Relaxed structures: amorphous Al23Ge17Te60 oxide

A learned potential made each cell by melting and quenching, and DFT then relaxed it at 0 K.

A cell of the glass, with its volume free (Al8Ge6O66Te21), relaxed in r2SCAN+rVV10:
101
Lattice="11.4244 0 0 0 11.4244 0 0 0 11.4244" pbc="T T T"
O 10.165 4.192 0.174
Ge 5.87 3.719 0.372
O 7.568 8.957 0.448
O 0.884 2.4 0.541
Te 5.527 0.676 0.611
O 11.34 11.346 0.638
Ge 9.604 0.063 0.921
O 0.698 8.862 1.008
Ge 10.818 3.039 1.227
O 9.495 1.762 1.514
O 0.489 5.905 1.462
O 8.44 6.3 1.485
Te 9.127 8.15 1.474
O 5.85 5.146 1.616
O 7.205 0.439 1.684
O 5.964 2.522 1.767
Te 4.685 8.504 1.776
O 3.107 9.395 2.131
O 8.192 3.844 2.19
O 9.196 10.349 2.186
Al 7.716 2.149 2.343
O 5.621 9.967 2.375
Al 1.444 9 2.619
Al 7.371 10.237 2.663
Te 7.358 5.381 2.784
O 11.198 3.512 2.893
O 7.851 8.449 2.906
O 2.192 4.642 3.193
O 10.286 7.816 3.228
O 4.657 7.407 3.353
Te 0.304 5.233 3.52
O 0.898 10.418 3.481
O 1.8 7.646 3.731
Te 1.795 0.588 3.912
O 7.928 1.936 4.036
Te 3.71 4.372 4.301
O 9.126 5.112 4.384
O 7.335 10.619 4.382
Ge 3.353 7.563 4.573
Te 9.308 8.524 4.722
O 3.305 11.255 4.684
Ge 7.663 0.689 5.158
O 7.953 7.309 5.332
O 3.145 3.031 5.433
O 0.639 4.58 5.362
O 3.44 5.936 5.355
O 0.878 1.036 5.454
O 3.627 8.731 5.764
O 10.557 7.61 5.896
O 6.687 4.91 6.125
Te 8.511 5.511 6.091
O 6.399 1.284 6.249
O 11.308 10.119 6.185
Al 3.614 10.463 6.244
O 9.016 0.472 6.312
O 9.098 3.399 6.483
Te 0.838 8.519 6.706
Al 0.784 0.163 7.04
O 3.887 1.002 7.126
O 5.217 10.333 7.078
Al 3.018 2.574 7.222
Te 0.271 4.337 7.211
O 2.099 10.307 7.252
O 2.112 4.16 7.64
Te 9.381 10.459 7.551
Al 6.032 4.41 7.715
Te 5.615 0.574 7.829
O 0.166 6.075 7.77
O 1.506 1.632 7.873
O 4.458 3.607 7.943
O 10.765 0.134 8.242
Te 8.792 2.655 8.168
O 6.989 3.063 8.302
O 11.394 8.681 8.386
O 2.393 7.612 8.508
O 7.791 10.938 8.587
O 6.09 5.898 8.667
O 9.406 4.211 9.048
Te 9.91 7.414 8.961
Te 3.628 8.779 9.183
O 6.783 8.512 9.341
Te 3.331 4.61 9.488
O 9.366 9.098 9.74
O 2.828 2.729 9.833
Te 1.052 2.003 9.964
O 8.546 6.487 10.2
Te 6.422 6.881 10.245
O 1.806 0.302 10.342
O 4.424 7.447 10.284
Ge 7.666 9.939 10.269
O 1.485 4.854 10.444
O 10.997 6.962 10.509
Al 8.86 4.775 10.664
O 2.618 9.359 10.749
O 6.032 10.769 10.713
O 5.781 2.059 10.787
O 7.253 4.252 10.899
Te 0.743 10.055 10.856
O 8.755 11.333 10.86
O 4.383 4.431 11.09
Te 1.253 6.522 11.323

A cell of the glass, with its volume free (Al8Ge6O66Te21), relaxed in r2SCAN+rVV10:
101
Lattice="11.4266 0 0 0 11.4266 0 0 0 11.4266" pbc="T T T"
O 3.465 5.161 0.149
O 11.135 1.584 0.171
O 6.202 5.758 0.394
Te 0.555 3.139 0.677
Te 2.203 6.487 0.671
O 8.498 0.827 0.811
O 2.313 2.454 0.857
O 8.04 9.254 0.868
Te 9.576 8.18 0.99
Al 7.375 10.867 0.962
Ge 2.747 0.74 1.055
O 8.449 4.161 1.242
Te 4.992 4.81 1.447
Ge 7.816 2.454 1.567
O 1.298 11.354 1.75
O 4.01 0.614 2.159
O 1.631 5.435 2.191
O 4.146 6.416 2.2
O 9.134 6.829 2.313
O 6.349 2.258 2.505
O 6.603 11.058 2.508
O 10.12 9.09 2.704
O 0.313 2.388 2.813
O 5.734 8.321 2.831
O 8.951 2.353 3.025
O 6.199 5.388 3.125
Al 5.332 0.956 3.196
Te 0.555 11.226 3.448
O 1.525 9.567 3.558
Te 10.771 3.808 3.666
Ge 6.329 9.751 3.678
Te 5.138 6.79 3.839
Al 2.089 5.356 3.905
Te 9.565 7.668 4.048
O 0 7.171 4.138
O 3.669 4.548 4.206
O 1.96 0.662 4.511
O 2.548 6.977 4.501
O 7.777 9.331 4.455
O 5.244 10.924 4.459
O 4.694 1.958 4.607
O 0.878 4.343 4.67
Ge 1.326 8.215 4.687
O 8.871 0.197 4.857
O 9.328 5.604 4.863
Te 8.421 1.968 4.959
O 10.216 2.72 5.172
Te 4.898 3.637 5.335
O 5.384 8.715 5.646
O 10.194 9.409 5.595
Al 8.438 10.136 5.911
O 6.763 6.349 5.958
Te 1.554 1.458 6.236
O 0.015 0.318 6.299
Ge 8.374 5.655 6.32
O 1.335 8.931 6.271
Te 5.045 10.439 6.511
O 6.864 11.015 6.692
O 3.74 3.308 6.756
O 8.035 4.018 6.809
O 7.783 8.539 6.905
O 8.606 1.597 7.106
Ge 6.009 7.577 7.103
Te 11.177 9.974 7.137
O 2.612 0.352 7.24
O 4.556 6.485 7.364
O 9.216 10.53 7.552
O 9.249 6.447 7.694
O 5.205 9.021 7.979
O 10.577 3.444 8.091
Te 2.863 6.876 8.192
Al 7.925 0.171 8.31
Te 8.748 2.974 8.404
Al 3.668 3.616 8.535
O 2.629 5.046 8.635
Te 8.491 8.039 8.607
O 6.62 1.423 8.789
O 6.833 7.133 8.76
O 4.518 11.095 9.009
Al 2.833 0.389 9.2
O 3.167 2.097 9.173
O 1.237 10.909 9.162
O 5.262 3.702 9.329
O 0.035 8.393 9.345
O 7.292 10.074 9.255
Te 11.408 4.833 9.393
O 9.113 1.108 9.452
O 3.197 7.555 9.867
Te 5.52 9.79 9.969
O 0.955 3.405 10.134
Te 5.515 2.016 10.187
O 9.955 4.465 10.542
Te 0.696 9.666 10.496
O 10.417 10.458 10.892
Al 9.811 0.684 10.984
Te 7.932 5.045 11.021
O 2.928 11.365 10.986
O 0.735 5.935 11.09
O 8.604 6.83 11.166
O 6.939 2.797 11.293
O 6.079 11.135 11.252

A cell of the glass, with its volume free (Al8Ge6O66Te21), relaxed in r2SCAN+rVV10:
101
Lattice="11.4482 0 0 0 11.4482 0 0 0 11.4482" pbc="T T T"
Ge 4.379 3.086 0.034
O 5.464 1.652 0.058
O 0.857 11.231 0.077
O 0.358 8.122 0.175
O 6.855 10.667 0.181
O 2.581 6.969 0.435
Ge 5.361 11.399 0.514
O 2.872 3.058 0.941
O 5.551 4.05 1.085
Al 2.645 4.931 1.063
O 0.871 5.024 1.083
O 2.568 9.591 1.211
O 8.108 3.529 1.296
O 9.368 10.163 1.437
Te 10.774 4.264 1.809
O 7.64 8.208 1.779
Te 1.397 8.265 1.777
Te 11.195 0.018 2.068
O 4.944 0.197 2.238
O 11.435 2.635 2.372
O 0.216 9.655 2.526
Te 6.719 3.61 2.57
O 3.308 5.495 2.58
Te 6.046 7.267 2.661
O 4.867 8.909 2.768
O 1.565 0.516 2.851
O 7.006 5.415 3.006
Te 8.672 9.26 2.975
O 7.418 10.668 3.108
Te 3.998 10.452 3.406
O 10.995 5.14 3.549
Te 1.888 2.152 3.784
O 10.249 11.435 3.765
O 8.597 3.613 4.08
O 7.066 7.832 4.19
Ge 3.683 5.43 4.257
O 4.95 6.669 4.437
O 7.129 1.593 4.715
O 4.346 3.89 4.702
Ge 6.881 11.321 4.66
O 3.364 1.414 4.753
Te 9.543 5.604 4.786
O 5.241 10.736 4.854
O 0.686 1.692 5.143
O 2.261 6.014 5.125
O 2.456 9.355 5.061
Al 10.848 0.496 5.314
O 10.891 6.79 5.604
Al 6.27 7.05 5.654
O 8.01 10.543 5.748
Te 8.331 2.82 5.801
Al 4.244 2.568 5.92
O 9.628 1.492 6.147
O 9.915 4.289 6.078
O 7.307 5.744 6.204
Ge 1.05 6.53 6.248
O 0.025 10.508 6.169
Te 1.733 9.875 6.647
O 6.333 8.588 6.667
O 5.183 1.293 6.807
O 2.957 3.063 7.059
O 5.069 6.588 7.113
O 1.319 8.034 7.188
O 5.327 3.908 7.293
Ge 7.616 9.823 7.296
O 1.097 5.319 7.538
Te 0.618 3.436 7.612
O 8.677 8.425 7.646
Al 6.505 5.247 7.721
Te 4.842 8.268 8.019
O 6.222 10.489 8.21
O 8.988 10.837 8.229
Te 3.772 4.216 8.431
Te 5.435 0.803 8.601
O 10.548 3.838 8.621
O 7.959 4.922 8.727
O 7.14 1.562 8.762
O 11.306 0.891 8.971
Te 9.233 1.11 8.989
Te 10.028 8.695 8.955
Al 9.641 5.223 9.137
O 10.281 6.836 9.067
O 1.585 3.243 9.227
O 5.548 5.278 9.342
O 3.624 7.121 9.41
O 6.074 7.887 9.381
O 4.385 2.845 9.621
O 2.052 9.196 9.836
O 2.477 0.628 9.908
Te 1.708 7.393 10.211
O 8.881 8.965 10.38
Te 0.941 1.494 10.476
O 9.219 0.436 10.732
Te 5.163 6.55 10.724
Te 7.598 4.211 10.823
O 9.42 4.687 10.828
Al 2.477 10.497 11.005
O 4.236 10.54 10.997
O 3.794 4.939 11.083
O 7.061 5.951 11.321
Al 8.492 10.377 11.356

A cell of the glass, with its volume free (Al8Ge6O66Te21), relaxed in r2SCAN+rVV10:
101
Lattice="11.4116 0 0 0 11.4116 0 0 0 11.4116" pbc="T T T"
O 7.198 6.092 0.088
O 10.096 6.798 0.075
O 1.744 11.066 0.214
O 2.49 2.277 0.392
O 9.314 4.075 0.433
Al 9.593 0.645 0.517
O 7.926 1.273 0.483
O 5.127 2.338 0.456
O 5.591 11.17 0.502
O 3.388 5.423 0.629
Ge 8.838 5.715 0.655
O 0.707 4.336 0.857
O 10.752 1.818 1.035
Al 5.206 6.054 0.965
O 7.764 9.235 1.029
Al 10.667 3.474 1.401
O 1.221 6.864 1.453
Te 3.899 1.512 1.618
O 5.15 7.628 1.661
O 9.912 10.785 1.685
Te 1.979 5.202 1.924
O 5.869 4.81 2.015
Te 9.534 9.004 2.039
O 2.949 9.325 2.096
O 8.487 6.094 2.354
O 3.184 2.959 2.77
Al 4.467 8.733 2.778
Te 1.613 10.397 2.819
O 5.536 1.578 2.974
O 10.481 4.111 3.04
O 0.297 9.053 3.065
O 5.473 10.164 3.064
Te 6.633 0.129 3.443
O 10.497 6.906 3.53
O 8.787 9.34 3.717
O 7.818 3.871 3.761
Te 5.929 4.363 3.805
O 4.085 5.606 3.806
Te 9.309 5.283 3.895
O 1.933 7.134 4.092
O 1.059 1.841 4.421
Ge 2.559 2.782 4.485
Ge 0.295 7.697 4.514
O 4.581 8.122 4.47
O 2.386 10.232 4.511
O 6.684 6.053 4.652
O 1.95 4.4 4.909
O 10.375 0.131 5.075
O 3.782 1.834 5.189
O 6.256 0.18 5.303
Te 3.016 5.999 5.284
Te 6.26 7.825 5.263
O 11.26 9.11 5.6
Ge 0.177 1.195 5.818
Te 9.534 9.881 5.769
O 0.241 6.579 6.004
Al 5.037 1.151 6.197
Al 2.506 10.397 6.212
O 4.283 4.432 6.268
O 6.306 2.623 6.428
Te 8.562 2.264 6.535
O 9.04 7.792 6.491
O 10.586 2.371 6.674
O 1.384 0.279 6.763
O 5.486 7.372 6.878
O 3.867 11.305 6.906
O 2.651 8.847 7.035
O 1.959 2.717 7.216
O 8.563 4.016 7.338
Te 10.296 6.665 7.365
O 9.919 10.635 7.587
Al 2.79 1.21 7.716
Te 5.244 3.724 7.669
O 4.472 1.997 7.853
O 8.32 1.644 8.267
Te 1.513 4.2 8.272
Te 4.016 8.506 8.275
O 10.986 7.906 8.534
O 3.491 6.77 8.562
O 0.609 10.308 9.122
O 3.197 4.276 9.19
Te 8.849 3.564 9.336
Te 10.144 9.908 9.329
O 2.55 0.887 9.41
O 8.8 5.552 9.492
O 0.605 3.261 9.572
Te 6.844 6.192 9.572
O 7.259 8.033 9.693
O 7.065 3.593 9.839
O 3.125 9.046 9.99
O 7.183 10.632 10.039
Al 3.274 5.838 10.14
O 1.479 6.168 10.152
O 10.021 0.138 10.3
Ge 1.621 9.755 10.467
O 5.025 6.192 10.568
Te 1.245 1.418 10.673
Te 6.428 1.077 10.785
O 0.409 8.715 11.214
Te 6.385 9.324 11.156
Ge 0.423 6.949 11.282

A cell of the glass, with its volume free (Al8Ge6O66Te21), relaxed in r2SCAN+rVV10:
101
Lattice="11.6261 0 0 0 11.6261 0 0 0 11.6261" pbc="T T T"
O 1.373 7.442 0.021
Te 7.239 9.263 0.118
Te 1.473 5.593 0.233
Al 7.82 5.972 0.209
Al 6.565 2.029 0.297
O 2.511 3.146 0.332
Al 2.307 8.934 0.254
O 0.79 0.92 0.577
O 4.517 10.98 0.6
Al 4.114 3.79 0.651
Te 9.472 3.203 0.756
O 9.223 5.079 0.855
O 4.931 1.993 1.146
O 6.976 0.407 1.371
Ge 1.939 1.921 1.41
O 8.56 9.785 1.409
O 6.826 5.853 1.708
O 7.318 3.046 1.847
O 6.337 8.496 1.935
O 2.046 9.441 1.91
O 9.629 0.805 2.087
Te 5.317 6.941 2.116
O 1.619 5.741 2.178
Te 4.802 0.438 2.262
O 3.988 4.253 2.399
O 2.926 0.895 2.454
Te 8.282 11.213 2.638
O 1.237 2.98 2.681
Te 11.327 0.128 3.13
Ge 2.346 4.345 3.064
O 10.177 10.278 3.273
Te 1.204 8.732 3.417
Te 9.265 6.378 3.495
Te 6.663 3.317 3.58
O 5.575 1.809 3.717
O 8.705 4.663 4.012
O 5.581 6.781 3.971
O 0.987 10.432 4.235
O 2.78 8.34 4.349
O 8.104 2.206 4.418
O 10.864 6.273 4.527
O 10.729 0.985 4.708
O 8.264 7.401 4.651
O 6.336 9.55 4.669
O 2.319 4.6 4.753
Al 6.587 7.86 4.943
O 4.353 11.431 5.337
Te 9.493 3.021 5.453
Te 6.392 11.168 5.681
O 8.589 10.757 5.788
Al 2.534 8.183 6.107
Ge 11.384 6.493 6.229
O 0.824 7.836 6.171
Te 2.749 11.448 6.284
Al 1.901 4.12 6.373
Te 10.153 11.362 6.527
O 6.105 7.467 6.59
O 9.58 1.58 6.798
O 8.252 3.687 6.782
O 0.386 4.961 6.775
Te 4.765 5.621 6.77
O 3.494 6.974 6.868
O 2.815 9.697 6.929
O 6.484 1.424 7.029
O 1.628 2.469 6.97
O 9.908 6.871 7.086
O 3.385 4.413 7.278
O 6.089 10.322 7.305
Al 6.408 8.686 7.837
O 3.389 0.56 7.905
Te 7.559 2.329 8.169
O 8.108 8.539 8.174
O 9.545 11.303 8.351
O 6.188 3.568 8.558
O 5.253 5.84 8.619
Te 2.445 2.229 8.711
Te 9.305 7.264 8.86
O 0.95 1.075 9.175
Te 11.03 4.058 9.169
O 5.462 8.564 9.311
O 10.536 8.67 9.266
O 1.249 3.852 9.351
O 11.069 5.854 9.579
Ge 9.896 10.28 9.733
Ge 6.111 4.79 9.904
Te 4.236 7.337 10.048
O 7.773 5.151 10.264
O 5.957 1.068 10.45
Te 4.555 11.435 10.376
O 8.318 10.228 10.455
O 3.051 0.937 10.615
Ge 1.109 0.052 10.664
O 2.005 10.171 10.704
O 11.057 11.034 10.746
O 5.629 6.385 10.944
O 10.789 3.36 10.962
O 8.189 2.477 11.223
O 5.55 3.715 11.23
O 8.21 7.665 11.496
O 3.332 5.445 11.557
O 3.975 8.412 11.586

A cell of the glass, with its volume free (Al8Ge6O66Te21), relaxed in r2SCAN+rVV10:
101
Lattice="11.4198 0 0 0 11.4198 0 0 0 11.4198" pbc="T T T"
O 1.34 1.844 0.095
O 7.979 3.769 0.098
Te 8.221 7.474 0.162
Te 0.248 7.726 0.161
Te 6.066 4.399 0.274
O 6.469 8.022 0.463
O 0.633 5.957 0.554
O 10.9 11.084 0.68
O 10.35 2.508 0.994
O 2.246 10.972 0.981
O 2.147 7.885 1.094
Te 8.988 10.516 1.185
Ge 0.192 1.201 1.268
Te 2.738 5.946 1.261
Al 3.022 9.461 1.404
Te 8.526 2.655 1.6
O 6.961 10.921 1.631
O 4.5 6.396 1.723
O 6.011 3.232 1.768
O 6.976 6.064 2.143
Al 5.808 7.511 2.062
O 4.684 9.093 2.067
O 9.023 4.135 2.727
O 9.473 0.586 2.8
O 0.822 1.125 2.892
O 3.596 2.515 2.986
O 2.286 6.261 3.145
O 2.358 9.683 3.135
Te 5.92 10.252 3.055
O 6.788 8.587 3.238
Ge 8.193 5.599 3.27
O 9.416 6.895 3.284
O 1.43 3.793 3.684
Ge 1.673 11.158 3.683
Te 5.053 3.311 3.778
O 9.344 9.642 3.756
Te 0.694 5.443 4.011
O 6.118 1.859 4.409
Al 2.356 2.442 4.462
O 5.053 6.712 4.506
Te 9.634 11.374 4.589
O 2.689 0.674 4.709
O 0.218 10.681 4.687
O 7.511 11.145 4.747
O 7.58 5.376 4.886
Te 9.347 8.054 4.865
O 11.194 8.091 4.982
Te 3.693 7.952 5.225
O 10.685 4.531 5.347
O 3.801 3.156 5.395
O 4.916 9.395 5.601
O 1.638 5.915 5.659
Ge 6.207 6.12 5.766
O 1.144 2.377 5.879
Te 6.271 0.426 6.026
Al 0.221 9.577 6.158
O 9.765 9.824 6.304
Te 11.003 3.133 6.553
O 6.899 7.433 6.648
O 5.65 4.789 6.702
O 1.594 8.546 6.709
O 7.651 1.502 6.85
O 4.229 7.418 6.942
Al 4.362 3.673 6.975
Ge 1.027 6.873 7.03
O 6.949 10.165 7.115
Al 5.747 8.694 7.159
O 10.745 7.119 7.364
O 0.474 10.905 7.385
Al 8.609 9.846 7.662
O 2.902 4.024 7.806
O 5.253 2.416 7.865
O 0.237 4.329 7.909
Te 1.966 0.46 7.955
Te 7.252 2.684 8.384
O 8.73 8.327 8.434
O 0.761 1.952 8.464
O 1.846 6.37 8.491
Te 9.304 6.593 8.63
O 9.027 11.116 8.733
O 4.657 11.33 8.819
O 5.436 8.751 8.901
O 9.18 2.369 9.086
Te 1.727 3.589 9.15
Te 2.946 7.743 9.404
O 3.016 2.029 9.501
O 6.717 1.445 9.631
Al 4.848 1.67 9.628
O 1.842 11.115 9.679
Te 9.912 0.816 9.86
O 7.74 6.519 10.034
O 1.206 8.365 10.088
O 10.299 6.94 10.229
Te 5.344 10.169 10.174
O 5.197 3.387 10.414
O 3.372 6.395 10.611
O 3.803 9.324 10.964
O 8.724 9.264 10.993
Ge 2.609 0.63 11.06
O 4.379 0.748 11.177
O 8.586 0.546 11.346
